Relaxed surfaces of SrSiF (R-3m)

Miller indices refer to the conventional cell with roughly a = 4.0 Å, c = 25.8 Å. A slab's termination, or an adsorbate's site, needn't be the most stable one. Unless it was free, the lattice is the bulk crystal's, which may come from another functional.

A (10-14) slab (10 F, 10 Si and 10 Sr atoms), relaxed in r2SCAN+rVV10:
30
Lattice="3.9859 0 0 0 9.8038 0 0 0 29.3578" pbc="T T F"
F 0 4.414 7.759
Sr 1.993 5.722 8.207
Si 0 8.412 8.173
Sr 0 2.116 8.883
Si 1.993 9.344 9.058
F 1.993 3.45 9.417
F 1.993 6.04 10.625
Sr 0 7.461 11.299
Si 1.993 0.172 11.378
Sr 1.993 3.887 11.879
Si 0 1.42 11.987
F 0 5.247 12.469
F 0 7.763 13.771
Si 0 1.784 14.393
Sr 1.993 9.105 14.42
Sr 0 5.561 14.938
Si 1.993 3.077 14.964
F 1.993 6.902 15.587
F 1.993 9.418 16.889
Si 1.993 3.442 17.371
Sr 0 0.975 17.479
Si 0 4.689 17.98
Sr 1.993 7.204 18.059
F 0 8.625 18.733
F 0 1.412 19.941
Si 0 5.321 20.3
Sr 1.993 2.745 20.474
Si 1.993 6.253 21.184
Sr 0 8.943 21.151
F 1.993 0.448 21.598

A (0001) slab (4 F, 4 Si and 4 Sr atoms), relaxed in r2SCAN+rVV10:
12
Lattice="3.9859 0 0 -1.9929 3.4519 0 0 0 31.1142" pbc="T T F"
F 0 0 7.714
Sr 0 2.301 8.597
Si 1.993 1.151 10.8
Si 0 0 11.66
Sr 0 2.301 13.851
F 1.993 1.151 14.758
F 0 2.301 16.356
Sr 1.993 1.151 17.263
Si 0 0 19.454
Si 0 2.301 20.314
Sr 1.993 1.151 22.517
F 0 0 23.401

A (10-17) slab (10 F, 10 Si and 10 Sr atoms), relaxed in r2SCAN+rVV10:
30
Lattice="3.9859 0 0 -1.9929 11.8239 0 0 0 26.5542" pbc="T T F"
F 1.993 2.931 7.867
Sr 0 1.554 7.972
Si 1.993 10.093 7.953
F 1.993 6.249 8.447
Sr 0 7.571 8.648
Si 0 11.056 8.771
Sr 1.993 4.282 9.966
F 0 5.675 10.314
Si 1.993 0.544 10.752
Si 0 1.91 11.022
F 0 8.389 10.968
Sr 1.993 9.913 11.297
Sr 0 6.576 12.641
F 1.993 8.052 12.95
Si 0 2.839 13.255
Si 1.993 4.215 13.299
F 1.993 10.826 13.604
Sr 1.993 0.478 13.913
Sr 1.993 8.965 15.258
Si 1.993 5.144 15.532
F 0 10.489 15.587
Si 0 6.51 15.802
F 1.993 1.379 16.24
Sr 0 2.772 16.588
Si 0 7.822 17.783
Sr 0 11.307 17.907
F 0 0.805 18.107
Sr 1.993 5.5 18.582
Si 1.993 8.785 18.601
F 0 4.123 18.687

A (01-12) slab (10 F, 10 Si and 10 Sr atoms), relaxed in r2SCAN+rVV10:
30
Lattice="3.9859 0 0 0 8.957 0 0 0 30.7325" pbc="T T F"
Sr 0 2.441 7.855
Si 1.993 8.753 8.1
F 0 4.821 8.272
F 1.993 3.124 9.017
Sr 1.993 5.661 9.425
Si 0 8.659 9.41
Sr 1.993 1.656 11.084
Si 0 7.413 11.422
F 1.993 4.15 11.553
F 0 2.243 12.35
Si 1.993 7.903 12.743
Sr 0 4.677 12.944
Sr 0 0.768 14.406
Si 1.993 6.468 14.705
F 0 3.19 14.964
F 1.993 1.333 15.768
Si 0 7.011 16.028
Sr 1.993 3.755 16.326
Sr 1.993 8.802 17.788
Si 0 5.577 17.989
F 1.993 2.28 18.382
F 0 0.373 19.18
Si 1.993 6.067 19.311
Sr 0 2.867 19.649
Si 1.993 4.821 21.323
Sr 0 7.818 21.307
F 0 1.398 21.715
F 1.993 8.658 22.461
Si 0 4.726 22.633
Sr 1.993 2.082 22.877

A (21-34) slab (16 F, 16 Si and 16 Sr atoms), relaxed in r2SCAN+rVV10:
48
Lattice="8.957 0 0 1.7737 10.3954 0 0 0 25.0951" pbc="T T F"
F 6.652 9.556 7.646
Si 9.399 4.535 7.836
Sr 7.326 7.25 7.961
Si 9.233 2.224 8.23
Sr 4.144 9.858 8.167
F 4.959 7.605 8.44
Sr 6.339 0.538 9.031
F 5.59 2.82 9.111
Si 10.121 8.251 9.115
Sr 3.211 3.238 9.481
F 3.782 0.801 9.62
Si 1.236 5.913 9.554
F 6.713 6.495 10.196
Sr 7.236 4.077 10.408
Si 0.259 1.512 10.487
Sr 4.222 6.927 10.661
Si 2.338 9.523 10.761
F 4.753 4.572 10.991
F 7.602 10.235 11.418
Si 1.129 5.152 11.785
Sr 8.2 7.799 11.771
Sr 3.403 0.173 12.018
Si 1.545 2.767 12.076
F 5.745 8.16 12.3
F 6.76 3.461 12.795
Si 2.003 8.854 13.02
Sr 7.327 1.053 13.077
Sr 4.304 3.822 13.325
Si 2.419 6.469 13.31
F 4.903 1.386 13.677
F 7.751 7.05 14.104
Si 1.21 2.098 14.334
Sr 8.282 4.694 14.434
Si 3.289 10.109 14.608
Sr 5.268 7.544 14.687
F 5.792 5.126 14.899
F 6.949 0.425 15.475
Si 2.311 5.708 15.541
Sr 9.293 8.383 15.614
Si 2.384 3.37 15.98
F 6.914 8.801 15.984
Sr 4.391 0.687 16.064
F 7.546 4.017 16.655
Sr 8.361 1.763 16.928
Si 3.272 9.397 16.865
Sr 5.178 4.371 17.134
Si 3.105 7.087 17.259
F 5.852 2.065 17.449

A (12-32) slab (16 F, 16 Si and 16 Sr atoms), relaxed in r2SCAN+rVV10:
48
Lattice="9.8038 0 0 -4.9422 9.3582 0 0 0 25.2608" pbc="T T F"
Sr 7.586 1.388 7.736
Si 0.887 2.095 7.864
F 5.33 2.318 7.85
Si 1.965 4.092 8.312
F 7.568 3.642 8.394
Sr 5.368 4.7 8.457
Sr 1.057 7.124 9.025
Si 4.419 7.86 8.987
F -1.085 8.257 9.247
F 6.265 0.236 9.409
Sr 3.845 1.305 9.492
Si 0.387 0.649 9.643
Sr -0.702 3.799 10.297
Si 2.939 4.369 10.467
F 6.791 4.968 10.526
F -0.346 6.149 10.803
Si 3.496 6.705 10.909
Sr -2.63 7.352 10.913
Sr 7.499 0.335 11.608
Si 1.394 0.986 11.747
F 5.202 1.457 11.727
F 7.781 2.732 12.126
Si 1.801 3.316 12.299
Sr 5.523 3.872 12.332
Sr 0.959 6.342 12.929
Si 4.681 6.899 12.962
F -1.298 7.482 13.135
F 1.28 8.757 13.534
Si -4.716 9.228 13.514
Sr 3.925 0.521 13.652
Sr -0.692 2.863 14.348
Si 2.986 3.509 14.352
F 6.828 4.065 14.458
F -0.309 5.246 14.735
Si 3.544 5.845 14.794
Sr -2.62 6.415 14.963
Si 1.233 0.206 15.618
Sr 2.637 8.909 15.769
F 5.159 0.62 15.852
F 7.567 1.957 16.014
Sr 5.425 3.09 16.235
Si 2.063 2.354 16.274
Sr 1.114 5.514 16.804
Si 4.517 6.122 16.949
F -1.086 6.572 16.867
F 1.152 7.896 17.411
Si -4.209 8.119 17.397
Sr -1.104 8.826 17.525

A (10-10) slab (18 F, 18 Si and 18 Sr atoms), relaxed in r2SCAN+rVV10:
54
Lattice="3.9859 0 0 0 25.969 0 0 0 25.7557" pbc="T T F"
Si 0 17.428 7.511
F 0 5.115 7.761
Sr 0 2.697 7.969
Si 1.993 0.207 8.79
F 1.993 13.499 8.836
Si 1.993 17.391 8.8
Sr 1.993 6.107 8.906
F 1.993 3.623 8.987
Sr 1.993 11.087 9.049
Sr 0 14.615 9.704
Sr 0 19.814 9.921
F 0 22.293 9.901
Si 0 8.402 9.959
F 0 12.023 9.983
Si 0 0.395 10.079
Sr 1.993 23.322 10.749
F 1.993 20.705 10.983
Si 1.993 16.914 11.101
F 1.993 5.179 11.205
Si 1.993 9.035 11.243
Sr 1.993 2.682 11.388
F 0 13.771 12.127
Si 0 17.685 12.241
Si 0 25.593 12.288
Sr 0 6.118 12.396
Sr 0 11.27 12.407
F 0 3.532 12.545
F 1.993 22.437 13.211
Sr 1.993 14.699 13.348
Sr 1.993 19.851 13.36
Si 1.993 0.376 13.467
Si 1.993 8.284 13.515
F 1.993 12.198 13.629
Sr 0 23.287 14.367
Si 0 16.934 14.512
F 0 20.79 14.55
Si 0 9.055 14.654
F 0 5.264 14.773
Sr 0 2.647 15.007
Si 1.993 25.574 15.677
Sr 1.993 6.155 15.835
F 1.993 13.946 15.772
Si 1.993 17.567 15.797
F 1.993 3.675 15.855
Sr 1.993 11.354 16.051
Sr 0 14.882 16.706
Sr 0 19.862 16.849
F 0 22.346 16.769
F 0 12.47 16.92
Si 0 8.578 16.956
Si 0 25.762 16.966
Sr 1.993 23.272 17.786
F 1.993 20.854 17.995
Si 1.993 8.541 18.245

A (01-15) slab (10 F, 10 Si and 10 Sr atoms), relaxed in r2SCAN+rVV10:
30
Lattice="3.9859 0 0 1.9929 10.3938 0 0 0 29.8478" pbc="T T F"
F 3.986 3.441 8.398
Si 1.993 7.948 8.678
Sr 1.993 4.572 9.1
Sr 1.993 0.214 9.233
Si 3.986 7.447 9.89
F 1.993 2.4 10.433
F 3.986 0.439 10.598
Si 3.986 5.672 11.467
Sr 3.986 2.546 11.929
Sr 1.993 8.714 12.092
Si 1.993 5.669 12.859
F 3.986 0.48 13.356
F 3.986 8.866 13.514
Si 1.993 3.661 14.21
Sr 1.993 0.57 14.842
Sr 3.986 6.843 15.005
Si 3.986 3.751 15.637
F 3.986 8.941 16.333
F 1.993 6.933 16.492
Si 3.986 1.744 16.989
Sr 1.993 9.092 17.756
Sr 1.993 4.867 17.919
Si 1.993 1.741 18.381
F 1.993 6.973 19.25
F 3.986 5.013 19.414
Si 3.986 10.36 19.958
Sr 3.986 7.199 20.615
Sr 3.986 2.84 20.748
Si 1.993 9.859 21.17
F 1.993 3.971 21.45

A (12-38) slab (18 F, 18 Si and 18 Sr atoms), relaxed in r2SCAN+rVV10:
54
Lattice="9.8038 0 0 -3.2411 10.0353 0 0 0 26.7603" pbc="T T F"
Sr 2.335 0.617 7.887
F 0.444 8.782 8.404
Si 8.96 1.328 8.462
F 4.49 1.391 8.581
Si 6.318 9.169 8.887
Sr 0.644 4.112 9.061
Sr 2.781 9.675 9.284
Si 7.215 4.746 9.478
F 2.118 2.245 9.632
F 2.8 4.86 9.77
Si 7.861 2.569 10.127
Sr -0.908 7.589 10.077
Sr 4.402 3.108 10.343
Si 5.25 8.035 10.652
F 0.446 5.694 10.899
F 1.399 8.397 10.935
Si 6.368 5.993 11.317
Sr 0.695 0.973 11.418
Sr 2.7 6.405 11.666
Si 6.787 1.385 11.867
F -1.17 9.042 12.038
F 2.971 1.759 12.181
Sr -0.963 4.465 12.637
Si 4.8 9.451 12.584
Sr 1.027 9.835 12.935
Si 5.142 4.826 13.006
F 0.381 2.513 13.286
F 1.32 5.161 13.474
Si 6.363 2.848 13.754
Sr 7.237 7.874 13.825
Sr 2.664 3.208 14.124
Si 3.463 8.258 14.176
F -1.27 5.915 14.579
F -0.37 8.667 14.722
Si 4.718 6.289 14.894
Sr 8.805 1.268 15.095
Sr 1.006 6.7 15.342
Si 5.137 1.681 15.443
F -2.939 9.312 15.826
F 1.255 1.98 15.861
Si 3.014 9.673 16.108
Sr 7.103 4.566 16.417
Si 3.644 5.105 16.633
Sr 2.61 0.085 16.683
F 8.705 2.813 16.99
F -0.417 5.429 17.129
Si 4.29 2.928 17.282
Sr 5.483 8.034 17.476
Sr 1.058 3.562 17.699
Si 1.946 8.54 17.873
F 7.015 6.283 18.179
Si 2.546 6.346 18.299
F -1.984 8.927 18.356
Sr -0.634 7.057 18.873

A (11-20) slab (12 F, 12 Si and 12 Sr atoms), relaxed in r2SCAN+rVV10:
36
Lattice="6.9038 0 0 2.3013 8.6563 0 0 0 25.3647" pbc="T T F"
Si 4.618 0.09 7.642
Sr 7.051 2.535 7.649
Sr 2.154 6.121 7.649
Si 4.587 8.567 7.642
F 2.29 3.658 7.698
F 6.915 4.999 7.698
Sr 3.476 2.587 9.548
Sr 5.729 6.069 9.548
F 5.78 3.434 9.587
F 3.425 5.222 9.587
Si 1.188 0.265 9.718
Si 8.017 8.391 9.718
F 2.334 3.511 11.614
F 6.871 5.146 11.614
Si 4.602 0.416 11.714
Sr 6.901 2.625 11.671
Sr 2.304 6.031 11.671
Si 4.603 8.24 11.714
Si 1.15 0.416 13.651
Sr 3.449 2.625 13.694
Sr 5.756 6.031 13.694
Si 8.055 8.24 13.651
F 5.786 3.511 13.751
F 3.419 5.146 13.751
Si 4.64 0.265 15.646
Si 4.566 8.391 15.646
Sr 6.928 2.587 15.816
F 2.328 3.434 15.778
F 6.877 5.222 15.778
Sr 2.277 6.069 15.816
Si 1.166 0.09 17.723
Sr 3.599 2.535 17.716
F 5.742 3.658 17.666
F 3.463 4.999 17.666
Sr 5.606 6.121 17.716
Si 8.039 8.567 17.723

A (31-42) slab (22 F, 22 Si and 22 Sr atoms), relaxed in r2SCAN+rVV10:
66
Lattice="8.957 0 0 -3.5475 13.9266 0 0 0 25.702" pbc="T T F"
F 4.939 1.215 7.632
Si -1.873 8.095 7.644
Sr 2.543 0.428 7.951
Sr 2.911 13.354 8.302
Si -1.356 5.95 8.386
Si 5.91 11.804 8.649
F 0.575 12.738 8.563
F 3.844 4.909 8.677
Sr 1.467 4.355 8.874
Sr 5.505 3.191 9.002
F 2.996 2.36 9.279
Si -2.28 9.69 9.339
Si 8.415 1.583 9.52
F 3.007 8.734 9.728
Sr 4.581 6.905 9.897
Sr 0.647 8.13 9.871
F 2.076 6.192 10.314
Si -3.06 13.471 10.303
F 2.371 12.544 10.527
Si 7.434 5.347 10.667
Sr -0.185 11.903 10.728
Sr 3.763 10.591 11.079
Si -0.232 3.337 11.206
F 4.934 2.464 11.345
F 1.243 10.059 11.368
Si 6.532 9.057 11.617
Sr 2.511 1.822 11.706
Sr 6.437 0.556 12.016
Si -1.074 7.118 12.248
F 0.427 13.796 12.237
F 4.056 6.219 12.351
Si 5.671 12.864 12.568
Sr 1.658 5.524 12.687
Sr 5.525 4.292 13.015
Si -2.035 10.878 13.134
F 3.127 3.596 13.351
Si 8.257 2.698 13.454
F 3.208 9.946 13.465
Sr 0.746 9.259 13.686
Sr 4.672 7.993 13.996
Si 0.651 0.758 14.085
F 2.393 13.683 14.334
F 2.25 7.351 14.357
Si -1.541 6.478 14.496
Sr -0.128 13.151 14.623
Si -0.25 4.468 15.035
Sr 3.821 11.838 14.974
F 1.265 11.198 15.175
F 5.107 3.624 15.388
Si -2.261 10.271 15.399
Sr 6.536 1.685 15.831
Sr 2.603 2.91 15.805
F 4.176 1.081 15.974
Si -1.232 8.232 16.182
Si 0.506 0.126 16.363
F 4.187 7.455 16.423
Sr 1.678 6.624 16.7
Sr 5.716 5.46 16.828
F 3.339 4.906 17.024
F 3.061 11.004 17.139
Si -2.274 11.938 17.053
Si -0.418 3.865 17.316
Sr 0.725 10.388 17.4
Sr 4.641 9.388 17.751
Si 0.099 1.721 18.057
F 2.245 8.6 18.07

A (11-23) slab (12 F, 12 Si and 12 Sr atoms), relaxed in r2SCAN+rVV10:
36
Lattice="6.9038 0 0 -1.1506 8.8828 0 0 0 26.6942" pbc="T T F"
Sr 2.398 6.401 7.997
F 3.971 4.616 8.396
Si 0.022 8.577 8.484
Si 4.57 8.691 8.49
Sr 3.422 2.186 8.967
F 1.244 4.651 9.22
Sr 5.855 5.469 9.837
F 4.898 3.183 10.527
Si 1.086 7.962 10.482
Si 3.479 8.164 10.522
Sr -0.059 1.725 10.998
F 2.255 2.55 11.083
Sr 2.293 4.971 11.615
F 0.058 4.189 11.734
Si 4.61 7.113 12.318
Si -0.03 7.978 12.549
Sr 3.479 1.308 12.899
F 5.806 2.025 13.237
F 3.399 3.728 13.458
Sr 5.726 4.445 13.796
Si 1.18 6.657 14.146
Si 3.444 7.523 14.376
F 2.243 1.563 14.96
Sr 0.008 0.781 15.08
F 0.046 3.203 15.611
Sr 2.36 4.028 15.696
F 4.307 2.57 16.167
Si 4.575 6.471 16.172
Si 0.065 6.673 16.212
Sr 3.35 0.284 16.857
F 1.058 1.101 17.474
Sr 5.783 3.567 17.727
Si 3.485 5.945 18.204
Si 1.129 6.059 18.21
F 5.234 1.137 18.298
Sr 5.656 8.234 18.698
